Relaxed structures: amorphous Si83Al17 oxynitride with 53% N

A learned potential made each cell by melting and quenching, and DFT then relaxed it at 0 K.

A cell of the glass, with its volume free (Al7N33O29Si34), relaxed in r2SCAN+rVV10:
103
Lattice="10.5592 0 0 0 10.5592 0 0 0 10.5592" pbc="T T T"
N 9.031 5.999 0.116
Si 8.902 8.551 0.11
N 8.761 10.285 0.295
Si 6.186 1.024 0.389
Si 0.909 2.915 0.379
N 1.154 6.546 0.547
Si 3.895 3.039 0.709
O 5.131 8.571 0.757
Si 7.516 5.489 0.861
O 2.357 2.503 1.044
Si 10.339 5.589 1.044
N 0.019 3.897 1.521
Si 9.698 10.334 1.709
N 6.296 6.227 1.809
O 3.736 6.888 1.85
N 9.426 8.59 1.832
O 0.68 0.065 2.015
N 7.565 4.159 2.028
Si 2.178 6.666 1.978
Si 5.223 7.51 1.976
N 6.234 0.501 2.133
N 4.631 3.623 2.094
O 3.546 10.176 2.243
O 8.939 1.017 2.551
Si 5.954 4.678 2.574
N 10.141 6.018 2.752
Al 1.984 9.838 2.816
Al 8.796 3.058 2.935
N 2.131 5.174 2.89
Si 10.315 7.682 2.927
N 1.512 7.954 2.97
Si 4.953 10.155 3.004
Si 0.528 4.554 3.067
Si 3.561 4.278 3.268
N 5.534 8.497 3.342
Si 7.476 0.738 3.378
N 4.917 5.119 3.949
N 7.546 2.282 4.079
N 10.285 3.489 4.111
O 2.835 3.141 4.182
N 7.752 9.796 4.371
O 4.767 0.13 4.507
O 10.158 8.369 4.49
O 1.881 9.892 4.647
Si 6.629 8.464 4.679
Al 1.468 8.179 4.89
O 7.501 7.064 4.992
Si 9.187 9.534 5.287
N 9.949 0.481 5.523
O 5.319 2.424 5.504
Si 6.836 2.851 5.5
Si 5.112 5.122 5.629
Si 10.354 3.934 5.729
Si 2.684 3.312 5.792
Al 1.237 0.377 5.933
N 6.736 4.565 5.868
Al 4.487 1.011 5.951
O 9.346 5.183 5.976
O 1.862 6.962 5.991
O 2.582 1.637 6.099
Si 7.839 5.868 6.133
O 5.969 8.839 6.129
O 3.909 4.24 6.266
N 1.357 4.329 6.268
O 4.891 6.572 6.33
O 7.683 2.049 6.669
Si 9.108 1.32 6.76
O 9.168 8.83 6.769
O 10.22 2.621 6.856
Si 1.615 5.843 7.14
Si 4.951 8.007 7.088
O 3.606 8.936 7.146
N 1.091 9.807 7.407
O 4.906 0.871 7.627
N 7.87 6.421 7.724
Si 10.058 9.488 8.025
O 2.889 5.521 8.131
N 9.17 0.453 8.231
N 0.418 6.309 8.255
Si 2.504 9.421 8.275
O 3.298 2.771 8.415
Al 10.462 3.009 8.681
N 8.908 3.905 8.703
Al 9.299 5.71 8.688
N 5.463 7.719 8.681
Si 4.049 1.374 8.885
Si 6.817 6.653 8.987
O 3.004 0.138 9.146
Si 2.786 4.204 9.071
O 2.284 8.176 9.289
Si 7.541 3.601 9.53
N 1.21 3.891 9.548
Si 0.919 7.336 9.549
N 10.161 8.502 9.471
Si 8.951 1.053 9.852
N 6.695 5.055 9.884
O 6.158 10.344 9.856
Si 5.973 8.759 9.973
N 7.426 7.884 10.132
N 10.409 1.842 10.155
N 7.486 2.032 10.211
N 4.747 1.821 10.43
O 3.732 4.393 10.359

A cell of the glass, with its volume free (Al7N33O29Si34), relaxed in r2SCAN+rVV10:
103
Lattice="10.7558 0 0 0 10.7558 0 0 0 10.7558" pbc="T T T"
Si 9.5 2.931 0.098
N 1.109 10.515 0.07
Si 10.52 0.704 0.222
N 2.187 3.596 0.187
O 5.454 7.868 0.236
Si 7.081 7.764 0.331
N 9.194 10.258 0.314
O 7.608 6.313 0.511
Si 4.813 9.372 0.451
O 9.382 4.389 0.658
O 0.97 8.079 1.083
Si 5.512 4.102 1.288
N 10.023 1.879 1.357
N 4.2 5.27 1.362
N 3.17 0.712 1.544
Si 2.948 3.933 1.599
Al 8.261 5.22 1.741
N 7.44 8.752 1.744
N 4.401 2.976 2.037
O 3.202 7.664 2.007
O 4.933 9.607 2.079
Si 8.878 9.648 2.081
N 6.803 4.25 2.379
Si 4.43 1.368 2.53
Si 4.114 6.45 2.519
Si 1.703 8.032 2.522
Si 6.123 8.802 2.821
O 6.057 1.335 2.949
O 9.85 8.627 2.888
Si 2.26 0.283 2.996
Si 9.98 1.492 3.044
N 1.831 4.07 2.998
O 9.03 6.097 3.029
N 8.75 0.278 3.128
O 1.845 9.492 3.203
N 0.921 1.242 3.302
O 5.497 7.295 3.254
N 0.94 6.842 3.44
Al 6.192 3.141 3.706
Si 10.004 7.173 3.673
N 3.563 0.883 3.947
Si 1.101 2.825 4.01
Si 1.863 5.496 4
N 3.475 6.032 4.043
Al 7.207 0.581 4.169
O 6.479 9.603 4.154
N 10.084 2.8 4.273
N 7.511 2.407 4.948
Al 4.714 6.949 4.95
N 4.994 2.864 5.216
Si 3.585 1.903 5.311
N 2.105 2.745 5.408
N 9.878 7.294 5.399
N 1.101 5.09 5.523
Si 8.966 3.027 5.573
O 4.525 8.548 5.723
O 6.289 0.545 5.865
Al 6.139 9.546 6.044
O 8.604 4.54 6.084
O 5.471 5.992 6.134
Si 6.22 2.187 6.162
O 7.837 9.152 6.168
Si 0.258 6.336 6.298
Si 1.963 3.991 6.574
Si 8.952 8.122 6.608
O 3.6 1.085 6.742
O 1.394 7.368 6.815
O 3.32 4.687 7.07
N 9.302 2.198 7.192
O 8.069 6.914 7.336
O 0.898 0.771 7.437
Si 4.525 5.702 7.408
Si 3.986 8.657 7.37
Si 8.664 5.418 7.471
O 10.275 5.692 7.622
N 2.504 9.539 7.611
Si 2.496 0.499 7.776
N 6.561 2.554 7.825
Si 1.029 8.566 7.835
N 10.067 8.871 7.772
N 5.417 9.438 7.805
Si 0.072 2.088 7.94
O 3.886 7.129 7.904
N 1.249 3.353 8.006
Si 8.024 1.763 8.337
O 5.382 5.026 8.557
N 7.84 0.054 8.681
O 7.948 4.656 8.707
Si 6.48 3.937 8.983
Si 6.44 9.849 9
Al 9.062 9.455 9.205
N 2.777 1.331 9.308
O 1.164 8.059 9.373
Si 1.814 2.81 9.601
O 7.536 8.519 9.639
N 10.75 2.057 9.74
N 8.167 2.217 10.017
O 6.004 3.694 10.528
N 3.294 9.459 10.508
N 5.907 10.509 10.493
Al 7.577 0.59 10.641
Si 1.664 8.882 10.641
Si 2.734 0.355 10.711

A cell of the glass, with its volume free (Al7N31O28Si32), relaxed in r2SCAN+rVV10:
98
Lattice="10.4743 0 0 0 10.4743 0 0 0 10.4743" pbc="T T T"
Si 1.403 5.634 0.032
O 4.401 4.875 0.168
O 0.065 6.493 0.172
O 4.61 0.978 0.294
O 6.976 2.482 0.309
N 2.573 2.81 0.322
Si 5.928 5.31 0.346
O 6.125 6.882 0.298
Al 7.993 10.031 0.365
N 3.636 8.919 0.49
O 8.878 8.474 0.7
Si 5.041 9.914 0.656
O 0.951 8.823 0.914
Si 2.206 9.85 0.946
Si 3.336 4.094 1.124
Si 3.476 1.695 1.212
Al 9.851 2.041 1.426
N 2.081 5.173 1.615
O 6.438 4.651 1.742
Si 7.169 3.147 1.834
N 8.415 0.501 2.018
N 8.814 3.445 2.059
O 9.027 6.207 2.088
N 2.666 0.519 2.166
N 4.105 3.041 2.201
N 5.718 9.989 2.194
Al 8.727 7.839 2.406
Si 6.896 0.551 2.936
N 0.362 1.324 2.856
Si 9.127 4.879 2.939
N 6.401 2.155 3.031
Si 9.723 0.081 3.226
N 7.003 7.603 3.151
O 9.806 8.943 3.195
Si 1.676 4.925 3.296
Si 5.846 8.841 3.416
Si 2.037 1.535 3.591
Si 4.804 2.523 3.68
O 1.896 3.277 3.662
O 4.381 8.143 3.68
N 0.07 4.875 3.812
Si 6.741 6.176 3.91
O 7.832 5.045 4.034
O 3.675 1.479 4.23
N 6.772 10.017 4.337
N 2.641 5.815 4.511
Si 3.941 6.979 4.738
O 9.395 0.42 4.788
Al 0.162 3.327 4.814
N 5.4 6.03 4.878
O 5.172 3.388 4.996
O 1.354 1.55 5.245
O 9.053 3.115 5.569
Si 5.364 4.66 5.976
Si 7.125 9.852 5.973
O 3.635 7.845 6.12
Si 2.356 5.224 6.188
O 0.791 9.312 6.238
Si 9.991 10.322 6.191
O 6.031 8.726 6.435
N 1.154 3.854 6.455
O 6.644 0.813 6.678
O 3.893 4.88 6.721
N 8.608 9.393 6.657
Si 1.249 2.094 6.819
Si 8.352 3.735 6.874
N 6.813 4.624 6.859
N 1.397 6.281 7.124
Si 4.591 8.676 7.182
N 10.302 1.183 7.273
Al 1.079 8.06 7.444
N 9.254 5.054 7.583
N 4.248 10.368 7.632
Si 5.44 1.021 7.678
Si 0.45 4.987 7.757
Al 7.69 5.846 8.05
N 2.215 1.957 8.167
N 8.196 2.62 8.25
Si 8.723 8.914 8.305
O 2.431 8.801 8.427
Al 2.633 0.195 8.527
O 5.528 2.343 8.564
N 7.596 7.592 8.576
N 4.772 7.757 8.635
Si 9.39 1.408 8.749
N 10.259 8.316 8.745
Si 6.907 3.01 9.24
N 8.627 10.427 9.2
N 1.116 4.428 9.291
O 6.792 4.701 9.514
Si 6.249 7.953 9.51
Si 1.412 2.705 9.58
Si 3.352 7.955 9.568
O 2.519 6.652 9.902
O 2.007 0.298 10.12
N 10.339 2.028 10.074
N 6.335 9.494 10.163
Si 10.327 8.077 10.414

A cell of the glass, with its volume free (Al7N33O29Si34), relaxed in r2SCAN+rVV10:
103
Lattice="10.4788 0 0 0 10.4788 0 0 0 10.4788" pbc="T T T"
N 5.069 0.996 0.18
N 8.844 9.299 0.425
Si 2.104 3.667 0.475
N 8.716 6.401 0.537
Al 9.987 7.837 0.585
O 1.136 10.325 0.666
N 9.593 1.462 0.827
Si 7.188 9.046 0.863
N 6.027 5.282 1.143
Si 8.608 2.771 1.242
Si 2.365 6.59 1.225
Si 0.627 1.117 1.5
N 1.76 2.364 1.506
N 2.906 4.9 1.471
O 7.054 2.489 1.592
Si 5.869 1.364 1.664
N 4.433 2.837 1.686
Si 7.422 6.247 1.697
N 0.898 7.386 1.717
N 6.846 10.388 1.832
O 3.68 7.246 1.935
O 6.92 7.784 1.858
Si 4.639 4.56 2.04
O 9.173 3.284 2.701
Si 2.809 2.644 2.812
O 0.581 0.592 2.996
O 4.184 9.544 2.993
O 7.899 5.822 3.23
Si 3.722 8.028 3.347
Si 0.731 7.653 3.385
Si 7.19 0.017 3.486
O 5.71 1.11 3.462
N 4.685 4.492 3.753
N 3.108 1.402 3.944
O 2.205 8.06 3.922
Si 4.328 0.301 3.996
N 8.596 0.843 4.006
N 1.715 3.324 4.038
N 0.084 6.067 4.005
Si 8.56 2.57 4.072
N 10.271 8.868 4.213
Si 10.225 0.132 4.284
O 7.12 3.241 4.341
Si 1.252 4.851 4.523
Si 8.87 6.003 4.516
N 4.724 7.351 4.514
O 6.828 9.354 4.492
Si 5.672 3.625 4.974
Si 4.361 5.758 4.971
Si 1.922 1.927 5.132
N 2.608 5.693 5.202
O 9.557 2.904 5.287
O 8.58 7.359 5.367
Al 5.626 8.617 5.484
O 4.483 10.209 5.52
N 0.659 0.838 5.554
Si 9.934 8.159 5.736
O 5.227 2.329 5.819
O 8.544 5.058 5.889
N 5.543 5.008 6.021
O 0.562 4.684 6.108
O 0.655 7.313 6.523
Si 1.594 5.981 6.573
Al 4.281 1.199 6.705
Si 9.454 3.711 6.699
N 2.574 2.09 6.758
O 9.705 9.347 6.792
O 6.059 8.099 7.007
Al 7.027 4.987 7.061
Al 0.786 1.051 7.41
N 7.924 3.404 7.546
N 2.348 5.362 7.908
N 0.19 2.993 7.981
Al 2.202 3.48 7.97
O 3.483 7.874 7.979
N 4.742 0.127 8.146
O 1.991 10.164 8.056
Si 9.736 8.968 8.388
N 8.594 7.783 8.515
Al 6.752 7.871 8.501
Si 3.523 9.453 8.481
O 9.733 5.362 8.612
N 6.973 5.884 8.798
Si 3.194 6.478 8.833
N 10.219 0.12 8.896
Si 7.432 2.759 9.059
N 7.492 1.011 9.344
Si 10.038 3.907 9.337
Si 8.576 6.289 9.322
Si 5.918 0.124 9.432
O 4.528 5.831 9.42
O 0.471 8.321 9.435
N 5.817 3.384 9.493
N 3.004 3.064 9.622
Si 1.384 9.758 9.668
Si 5.868 5.082 9.869
N 6.25 8.995 9.887
O 2.979 9.35 10.001
Si 8.983 0.371 10.131
O 2.302 6.774 10.125
N 8.571 3.532 10.167
Si 4.481 2.545 10.292
O 0.69 4.252 10.442

A cell of the glass, with its volume free (Al6N32O29Si34), relaxed in r2SCAN+rVV10:
101
Lattice="10.7522 0 0 0 10.7522 0 0 0 10.7522" pbc="T T T"
O 3.857 4.644 0.042
Si 9.847 0.222 0.438
Si 9.992 5.928 0.437
Si 0.703 8.415 0.412
N 4.094 1.952 0.549
N 6.058 0.426 0.615
O 1.726 3.292 0.555
O 8.469 6.463 0.733
Si 3.288 3.43 0.899
Si 0.223 2.95 0.964
N 10.018 4.372 1.131
Si 7.167 7.306 1.07
O 1.84 9.351 1.085
N 5.83 6.265 1.163
N 0.221 7.053 1.261
Si 3.429 9.267 1.407
Si 4.861 0.973 1.764
O 9.645 0.292 2.034
O 3.734 7.887 2.203
Si 5.172 7.192 2.449
N 6.561 8.264 2.386
O 3.477 3.676 2.531
N 3.792 10.587 2.466
N 0.009 2.569 2.678
Si 9.87 4.097 2.836
O 5.377 1.951 2.972
Al 10.477 7.246 3.045
O 9.13 8.423 3.061
Si 10.465 0.981 3.326
O 8.378 3.709 3.399
Si 7.677 8.99 3.467
N 1.096 10.743 3.643
Si 4.227 2.856 3.721
N 10.296 5.49 3.733
O 7.388 10.609 3.763
Si 2.811 0.191 3.867
O 4.905 6.504 3.912
O 0.929 7.927 4.091
N 3.219 1.739 4.537
Si 1.147 9.354 4.744
N 9.571 0.908 4.848
N 4.868 3.89 4.915
Si 7.975 3.917 4.96
Si 5.48 5.465 4.951
N 7.267 8.315 4.95
Si 7.82 0.769 5.083
N 7.155 5.447 5.134
N 2.803 9.73 5.144
Si 10.342 5.475 5.428
N 7.473 2.395 5.55
Si 7.796 6.923 5.8
O 1.082 5.212 6.037
N 9.497 6.91 6.034
O 1.06 1.521 6.132
N 9.329 4.218 6.116
N 0.098 9.596 6.104
Si 2.618 1.877 6.155
Si 10.519 0.52 6.274
Si 6.534 9.004 6.296
N 7.271 10.643 6.521
Si 4.602 3.896 6.627
O 4.892 5.612 6.625
Si 3.411 9.942 6.733
Al 8.856 2.557 6.797
N 2.995 3.412 6.886
Si 10.187 8.248 6.945
N 5.073 9.68 6.868
O 3.365 0.803 7.079
N 6.784 7.472 7.117
Si 1.69 4.42 7.341
O 5.815 3.367 7.533
N 9.71 1.15 7.623
O 0.692 7.491 7.604
Si 6.048 0.059 7.76
O 0.465 3.643 8.04
Si 5.722 6.516 7.997
O 9.109 8.75 8.017
O 2.687 9.234 7.968
Al 9.755 4.548 8.304
O 2.169 5.561 8.409
N 8.476 3.183 8.611
O 4.516 7.215 8.731
O 5.453 1.199 8.75
Si 6.806 3.775 8.825
Si 1.011 6.599 8.886
N 6.479 5.428 9.023
O 6.63 9.84 9.002
Si 9.374 1.693 9.181
Al 3.383 8.376 9.283
N 10.325 5.881 9.485
Al 8.573 9.332 9.525
O 1.734 7.683 9.938
O 8.562 0.403 9.988
Si 5.495 1.77 10.321
N 6.292 3.234 10.321
Si 5.942 9.693 10.539
N 10.397 1.768 10.592
N 10.2 9.422 10.597
Al 5.547 4.978 10.66
O 7.273 8.581 10.717
N 4.321 9.193 10.674

A cell of the glass, with its volume free (Al7N33O29Si34), relaxed in r2SCAN+rVV10:
103
Lattice="10.5778 0 0 0 10.5778 0 0 0 10.5778" pbc="T T T"
O 4.918 9.781 0.018
O 0.441 1.856 0.315
Si 5.094 8.217 0.449
O 6.684 3.108 0.455
Si 9.765 1.023 0.92
Si 1.299 3.089 0.936
N 6.344 7.156 0.896
Si 9.314 4.013 1.117
N 0.372 4.507 1.203
N 8.832 8.409 1.371
O 8.33 5.219 1.457
N 3.934 8.004 1.632
Si 2.45 8.791 1.592
O 5.407 1.007 1.732
N 8.981 2.359 1.771
Si 5.883 2.552 1.794
O 2.84 5.501 1.788
Si 1.25 6.003 1.823
Al 7.883 6.893 1.845
N 1.021 7.832 1.838
Al 3.69 1.429 1.886
N 4.36 3.264 1.886
N 10.42 10.501 2.107
Si 10.185 8.757 2.336
N 1.867 2.251 2.398
N 2.67 10.291 2.486
Si 3.966 4.665 2.692
Si 1.197 0.63 2.819
N 5.32 5.656 3.215
Al 4.544 7.369 3.192
N 6.638 2.615 3.422
Si 8.364 2.562 3.387
O 0.804 5.767 3.419
O 9.153 3.993 3.747
N 7.873 6.763 3.747
O 9.98 8.407 3.909
Si 2.4 2.835 4.093
N 3.037 4.4 4.132
Si 6.715 5.652 4.1
N 2.968 7.193 4.204
N 3.819 1.703 4.298
Al 2.996 0.053 4.394
O 1.32 0.63 4.424
Si 2.034 5.804 4.491
N 5.092 8.583 4.534
O 9.104 1.835 4.686
Si 5.56 1.858 4.689
O 0.983 3.074 4.904
Si 8.844 7.711 4.861
O 6.118 0.362 5.013
Si 9.945 3.256 5.039
O 7.837 8.953 5.207
Si 3.675 8.143 5.363
Si 6.303 9.379 5.422
O 6.971 4.982 5.523
O 2.854 9.589 5.834
N 1.463 5.894 6.09
N 5.794 2.609 6.215
N 9.574 4.144 6.405
N 9.558 7.113 6.353
Si 6.395 4.119 6.744
Si 10.433 5.597 6.726
N 3.896 7.366 6.824
N 6.053 9.069 7.146
Si 2.449 6.603 7.311
O 5.271 5.087 7.401
Al 2.039 9.936 7.5
Al 10.281 8.245 7.637
O 0.202 10.042 7.594
O 8.364 10.52 7.612
Si 5.745 2.141 7.902
Si 4.756 8.288 7.944
N 1.559 7.921 8.034
O 2.235 1.023 8.215
O 10.074 1.961 8.162
N 7.039 3.31 8.208
Al 9.677 3.616 8.208
Si 6.992 9.968 8.259
Si 9.693 0.464 8.428
N 0.133 5.135 8.415
N 2.861 5.382 8.406
O 3.7 9.619 8.362
N 4.283 2.829 8.542
O 6.057 0.714 8.561
Si 4.303 4.567 8.619
Si 2.866 2.151 9.196
Si 1.517 5.011 9.372
N 5.026 7.501 9.391
O 7.36 5.561 9.507
N 10.034 8.14 9.47
O 7.415 9.024 9.522
Si 7.314 3.931 9.782
Si 1.132 7.931 9.762
Si 3.481 10.112 9.948
N 2.091 3.478 10.023
O 8.953 3.662 10.016
O 5.035 4.943 10.036
N 9.307 0.116 10.122
Si 6.014 6.276 10.058
Si 8.865 8.993 10.342
O 1.473 6.382 10.411
O 3.28 1.114 10.489
N 2.162 9.175 10.473
